Relaxed structures: Li4SrS2Br2

In Li4SrS2Br2, one Li atom in 16 was replaced by Ag or Hg. All runs used one cell of 36 atoms, in which the atoms and the lattice relaxed.

Ag substituting for Li in Li4SrS2Br2 (P4/mmm), 1 in 16, relaxed in PBE (VASP):
36
Lattice="6.3093 0 -6.3093 -6.2983 0 -6.2983 -0.0055 10.9249 6.3038" pbc="T T T"
S 0 2.556 -9.464
Sr 0.015 5.457 -9.449
Li -1.603 1.739 -7.921
Li 1.583 1.802 -7.881
S 3.166 2.556 -6.298
Br 0.005 5.47 -6.303
Sr 3.151 5.457 -6.313
S -3.048 2.591 -6.203
Br -0.069 10.835 -6.229
Li -4.767 1.739 -4.758
Li 1.555 9.118 -4.75
Li -1.572 1.479 -4.726
Li 1.623 1.739 -4.695
Li 4.732 1.711 -4.732
Li -1.572 9.166 -4.726
S -0.096 2.591 -3.25
Sr 0 5.502 -3.154
Br 3.161 5.514 -3.161
Br -3.074 10.835 -3.224
Br 3.16 10.899 -3.16
Br -3.149 5.47 -3.149
S 0.009 8.354 -3.145
Ag 1.577 2.428 -1.577
Li -1.596 9.118 -1.599
Li 1.577 9.126 -1.577
Li 4.75 9.118 -1.555
Li -4.726 9.248 -1.572
Li -1.541 1.739 -1.532
Br -0.006 5.514 0.006
Sr 3.154 5.502 0
S -3.167 8.355 -0.012
S 3.145 8.354 -0.009
Br -0.005 10.899 0.005
Li -1.577 9.043 1.577
Li 1.599 9.118 1.596
S 0.012 8.355 3.167

Hg substituting for Li in Li4SrS2Br2 (P4/mmm), 1 in 16, spin-polarized, relaxed in PBE (VASP):
36
Lattice="6.2933 0 -6.2933 -6.3511 0 -6.3511 0.0289 10.9718 6.3222" pbc="T T T"
S -0.044 2.578 -9.484
Li -1.576 1.802 -7.857
Li 1.544 1.803 -7.896
S 3.133 2.578 -6.307
Sr -3.166 5.529 -6.313
Br -0.007 5.598 -6.344
Br -0.093 10.886 -6.258
S -2.867 2.653 -6.013
Li 1.506 1.802 -4.775
Li 1.518 9.172 -4.763
Li -1.602 1.165 -4.749
Li 4.72 1.732 -4.72
Li -4.71 1.802 -4.723
Li -1.602 9.194 -4.749
S -0.338 2.653 -3.485
Sr -6.324 5.487 -3.178
Sr -0.038 5.529 -3.185
Br 3.152 5.538 -3.152
Br -3.197 5.598 -3.154
S -0.017 8.378 -3.163
Br -3.112 10.886 -3.239
Br 3.108 10.886 -3.108
Li -1.628 1.802 -1.641
Hg 1.573 2.52 -1.573
Li 1.573 9.098 -1.573
Li -1.616 9.172 -1.629
Li -4.749 9.253 -1.602
Li 4.763 9.172 -1.518
Sr -3.173 5.487 -0.027
Br -0.005 5.538 0.005
S -3.176 8.393 -0.029
S 3.163 8.378 0.017
Br 0.039 10.886 -0.039
Li -1.573 8.921 1.573
Li 1.629 9.172 1.616
S 0.029 8.393 3.176
